Relaxed structures from a DFT study of the step O-HfCl3* + H2O → O-HfCl2(OH)* + HCl (earlier: HfCl4 binds at O-H and loses Cl as HCl) on α-cristobalite SiO2(101) with 4.9 single silanols per nm²

They can include metastable forms, forms that only their symmetry keeps from distorting, and reference structures, such as a clean host or a free molecule. Many lattices were held, and may come from another functional. Learned potentials proposed many of the starting structures, and made any amorphous part.

A slab (2 Cl, 16 H, 1 Hf, 65 O and 32 Si atoms), relaxed in r2SCAN+rVV10 with the first 40 atoms held:
116
Lattice="12.8567 0 0 -2.0524 12.6918 0 0 0 21" pbc="T T F"
H 7.08 2.814 4.75
H 3.353 5.987 4.75
H -0.375 9.16 4.75
H 8.755 12.333 4.75
H 1.73 0.184 5.224
H 10.859 3.357 5.224
H 7.132 6.53 5.224
H 3.405 9.703 5.224
O 5.86 1.102 6.082
Si 6.589 2.542 6.105
O 2.133 4.275 6.082
Si 2.862 5.715 6.105
O 11.262 7.448 6.082
Si -0.866 8.888 6.105
O 7.535 10.621 6.082
Si 8.264 12.061 6.105
O 9.266 0.518 6.524
O 5.539 3.691 6.524
O 1.812 6.864 6.524
O 10.942 10.037 6.524
Si 2.254 0.294 6.593
O 0 2.816 6.648
Si 11.383 3.467 6.593
O 9.129 5.989 6.648
Si 7.656 6.64 6.593
O 5.402 9.162 6.648
Si 3.929 9.813 6.593
O 1.675 12.335 6.648
O 2.383 1.84 7.04
O 11.512 5.013 7.04
O 7.785 8.186 7.04
O 4.058 11.358 7.04
Si 5.232 0.017 7.095
Si 1.505 3.19 7.095
Si 10.634 6.363 7.095
Si 6.907 9.536 7.095
O 7.806 2.577 7.164
O 4.078 5.75 7.164
O 0.351 8.923 7.164
O 9.48 12.096 7.164
Si 9.108 1.72 7.602
O 10.409 2.676 7.617
Si 5.377 4.892 7.602
O 6.68 5.848 7.616
Si 1.649 8.062 7.599
O 2.951 9.022 7.617
Si 10.782 11.238 7.603
O -0.773 12.196 7.615
O 5.239 0.659 8.582
O 1.532 3.848 8.564
O 10.632 7.012 8.574
O 6.936 10.163 8.581
O 8.931 1.139 9.102
O 5.177 4.306 9.093
O 1.445 7.456 9.081
O 10.609 10.664 9.102
Si 4.568 0.439 10.03
O 0.079 2.19 9.977
Si 0.858 3.611 10.004
O 9.197 5.384 10.039
Si 9.985 6.799 10.038
O 5.451 8.539 10.034
Si 6.28 9.924 10.029
O 1.734 11.714 10.018
O -0.162 4.815 10.335
O 5.273 11.163 10.338
O 3.579 1.653 10.403
O 8.982 8.019 10.383
Si 9.437 1.383 10.624
Si 5.684 4.532 10.617
Si 1.945 7.662 10.605
Si -1.761 10.892 10.633
O 7.145 3.885 10.83
O 3.412 7.035 10.833
O 10.898 0.755 10.884
O 2.086 9.239 10.941
O -0.3 10.249 10.887
O 9.543 2.947 10.979
O 5.823 6.102 10.962
O -1.616 12.463 10.978
O 5.752 0.434 11.15
Si 12.448 1.14 11.118
O 2.019 3.636 11.126
Si 8.673 4.305 11.136
O 11.171 6.816 11.135
Si 4.948 7.446 11.134
Si 1.253 10.611 11.108
O 7.423 9.963 11.169
Si 5.057 12.32 11.431
Si 3.347 2.808 11.529
Si -0.385 5.929 11.497
Si 8.778 9.139 11.547
O 8.376 0.6 11.583
O 4.633 3.783 11.593
O 0.9 6.914 11.586
O 10.029 10.16 11.593
O -0.182 1.817 12.582
O 8.791 4.912 12.631
O 5.238 8.01 12.618
O 1.612 11.206 12.573
H 0.713 1.762 12.946
O -0.722 5.205 12.911
O 4.735 11.556 12.888
O 2.976 2.171 12.971
H 9.672 5.107 12.972
O 8.641 8.495 13.019
H -0.393 4.31 13.051
H 7.871 7.942 13.186
H 4.622 8.549 13.155
H 5.35 10.855 13.152
H 3.678 1.829 13.546
Hf 2.781 11.284 14.097
O 3.858 9.624 14.326
Cl 5.301 0.842 14.747
H 3.638 9.025 15.046
Cl 1.332 10.743 15.847

A slab (2 Cl, 16 H, 1 Hf, 65 O and 32 Si atoms), relaxed in rev-vdW-DF2 with the first 40 atoms held:
116
Lattice="12.8567 0 0 -2.0524 12.6918 0 0 0 21" pbc="T T F"
H 7.08 2.814 4.75
H 3.353 5.987 4.75
H -0.375 9.16 4.75
H 8.755 12.333 4.75
H 1.73 0.184 5.224
H 10.859 3.357 5.224
H 7.132 6.53 5.224
H 3.405 9.703 5.224
O 5.86 1.102 6.082
Si 6.589 2.542 6.105
O 2.133 4.275 6.082
Si 2.862 5.715 6.105
O 11.262 7.448 6.082
Si -0.866 8.888 6.105
O 7.535 10.621 6.082
Si 8.264 12.061 6.105
O 9.266 0.518 6.524
O 5.539 3.691 6.524
O 1.812 6.864 6.524
O 10.942 10.037 6.524
Si 2.254 0.294 6.593
O 0 2.816 6.648
Si 11.383 3.467 6.593
O 9.129 5.989 6.648
Si 7.656 6.64 6.593
O 5.402 9.162 6.648
Si 3.929 9.813 6.593
O 1.675 12.335 6.648
O 2.383 1.84 7.04
O 11.512 5.013 7.04
O 7.785 8.186 7.04
O 4.058 11.358 7.04
Si 5.232 0.017 7.095
Si 1.505 3.19 7.095
Si 10.634 6.363 7.095
Si 6.907 9.536 7.095
O 7.806 2.577 7.164
O 4.078 5.75 7.164
O 0.351 8.923 7.164
O 9.48 12.096 7.164
Si 9.109 1.716 7.622
O 10.418 2.677 7.648
Si 5.378 4.887 7.624
O 6.689 5.849 7.648
Si 1.651 8.057 7.621
O 2.96 9.023 7.649
Si 10.783 11.234 7.625
O -0.763 12.196 7.647
O 5.24 0.668 8.595
O 1.537 3.859 8.575
O 10.632 7.024 8.585
O 6.936 10.172 8.594
O 8.922 1.119 9.129
O 5.166 4.283 9.12
O 1.436 7.439 9.111
O 10.591 10.648 9.131
O 0.094 2.168 9.996
Si 0.855 3.612 10.024
O 1.743 11.69 10.035
Si 4.561 0.439 10.051
O 9.203 5.369 10.062
Si 9.977 6.805 10.058
O 5.453 8.523 10.06
Si 6.271 9.929 10.051
O -0.195 4.81 10.349
O 3.543 1.647 10.423
O 8.95 8.022 10.403
O 5.238 11.164 10.355
Si 5.704 4.501 10.649
Si 1.961 7.63 10.644
Si 9.458 1.357 10.656
Si -1.749 10.862 10.668
O 7.166 3.821 10.847
O 10.92 0.695 10.905
O 3.431 6.973 10.862
O -0.285 10.181 10.897
O 9.603 2.93 11.017
O 5.878 6.078 10.997
O 2.137 9.214 10.993
O -1.561 12.44 11.027
Si 1.268 10.583 11.14
O 5.741 0.46 11.194
Si 12.473 1.114 11.156
O 2.016 3.668 11.165
Si 8.694 4.279 11.174
O 11.168 6.847 11.171
Si 4.97 7.416 11.174
O 7.412 9.995 11.21
Si -0.402 5.921 11.535
Si 5.046 12.321 11.473
O 8.388 0.589 11.637
Si 3.335 2.804 11.571
O 0.911 6.889 11.645
Si 8.761 9.137 11.593
O 4.649 3.762 11.65
O 10.04 10.142 11.655
O -0.175 1.808 12.631
O 1.6 11.194 12.619
O 8.788 4.884 12.684
O 5.263 7.974 12.675
O 4.719 11.555 12.943
H 0.731 1.754 13
O 2.941 2.161 13.021
H 9.678 5.08 13.036
O -0.77 5.183 12.951
H -0.441 4.274 13.084
O 8.599 8.482 13.073
H 7.784 7.972 13.234
H 4.64 8.529 13.211
H 5.369 10.881 13.231
H 3.645 1.802 13.602
Hf 2.752 11.247 14.167
O 3.865 9.596 14.393
Cl 5.247 0.807 14.848
H 3.664 8.988 15.125
Cl 1.274 10.668 15.888

A slab (2 Cl, 16 H, 1 Hf, 65 O and 32 Si atoms), relaxed in PBEsol with the first 40 atoms held:
116
Lattice="12.8567 0 0 -2.0524 12.6918 0 0 0 21" pbc="T T F"
H 7.08 2.814 4.75
H 3.353 5.987 4.75
H -0.375 9.16 4.75
H 8.755 12.333 4.75
H 1.73 0.184 5.224
H 10.859 3.357 5.224
H 7.132 6.53 5.224
H 3.405 9.703 5.224
O 5.86 1.102 6.082
Si 6.589 2.542 6.105
O 2.133 4.275 6.082
Si 2.862 5.715 6.105
O 11.262 7.448 6.082
Si -0.866 8.888 6.105
O 7.535 10.621 6.082
Si 8.264 12.061 6.105
O 9.266 0.518 6.524
O 5.539 3.691 6.524
O 1.812 6.864 6.524
O 10.942 10.037 6.524
Si 2.254 0.294 6.593
O 0 2.816 6.648
Si 11.383 3.467 6.593
O 9.129 5.989 6.648
Si 7.656 6.64 6.593
O 5.402 9.162 6.648
Si 3.929 9.813 6.593
O 1.675 12.335 6.648
O 2.383 1.84 7.04
O 11.512 5.013 7.04
O 7.785 8.186 7.04
O 4.058 11.358 7.04
Si 5.232 0.017 7.095
Si 1.505 3.19 7.095
Si 10.634 6.363 7.095
Si 6.907 9.536 7.095
O 7.806 2.577 7.164
O 4.078 5.75 7.164
O 0.351 8.923 7.164
O 9.48 12.096 7.164
Si 9.112 1.718 7.616
O 10.416 2.679 7.636
Si 5.38 4.89 7.619
O 6.686 5.851 7.635
Si 1.652 8.06 7.616
O 2.957 9.024 7.637
Si 10.785 11.237 7.619
O -0.764 12.196 7.635
O 5.232 0.65 8.598
O 1.542 3.853 8.571
O 10.626 7.011 8.586
O 6.922 10.158 8.596
O 8.945 1.132 9.126
O 5.19 4.308 9.124
O 1.447 7.454 9.109
O 10.604 10.677 9.133
O 0.082 2.181 9.985
Si 0.854 3.613 10.013
Si 4.564 0.444 10.059
O 9.162 5.402 10.072
Si 9.973 6.811 10.059
O 5.424 8.549 10.087
Si 6.268 9.933 10.059
O 1.732 11.71 10.078
O -0.187 4.816 10.326
O 3.564 1.663 10.422
O 8.978 8.048 10.4
O 5.26 11.182 10.37
Si 1.938 7.649 10.649
Si 9.451 1.396 10.656
Si 5.686 4.539 10.662
Si 11.09 10.903 10.675
O 7.143 3.878 10.914
O 3.407 7.016 10.899
O -0.309 10.235 10.937
O 10.909 0.762 10.958
O 9.567 2.967 10.998
O 5.836 6.112 11.016
O 2.086 9.228 11.003
O -1.596 12.474 11.042
O 5.749 0.471 11.189
Si 12.468 1.161 11.171
O 2.009 3.665 11.152
Si 8.679 4.319 11.195
O 11.161 6.828 11.169
Si 4.944 7.453 11.207
O 7.413 9.993 11.205
Si 1.246 10.604 11.172
Si -0.406 5.908 11.52
Si 5.056 12.344 11.472
O 8.383 0.624 11.63
Si 3.33 2.815 11.562
O 4.624 3.79 11.644
O 0.889 6.891 11.633
Si 8.767 9.152 11.589
O 10.023 10.178 11.652
O -0.129 1.877 12.623
O 8.845 4.905 12.701
O 5.252 8 12.701
O 1.599 11.184 12.656
H 0.801 1.849 12.942
O -0.769 5.148 12.921
O 2.92 2.176 13.005
H -0.467 4.222 13.009
H 9.759 5.088 13
O 4.73 11.604 12.951
O 8.606 8.503 13.066
H 7.781 8.008 13.225
H 4.66 8.596 13.242
H 5.344 10.892 13.228
H 3.612 1.778 13.581
Hf 2.798 11.272 14.152
O 3.95 9.643 14.348
Cl 5.176 0.847 14.802
H 3.757 9.056 15.1
Cl 1.452 10.633 15.943
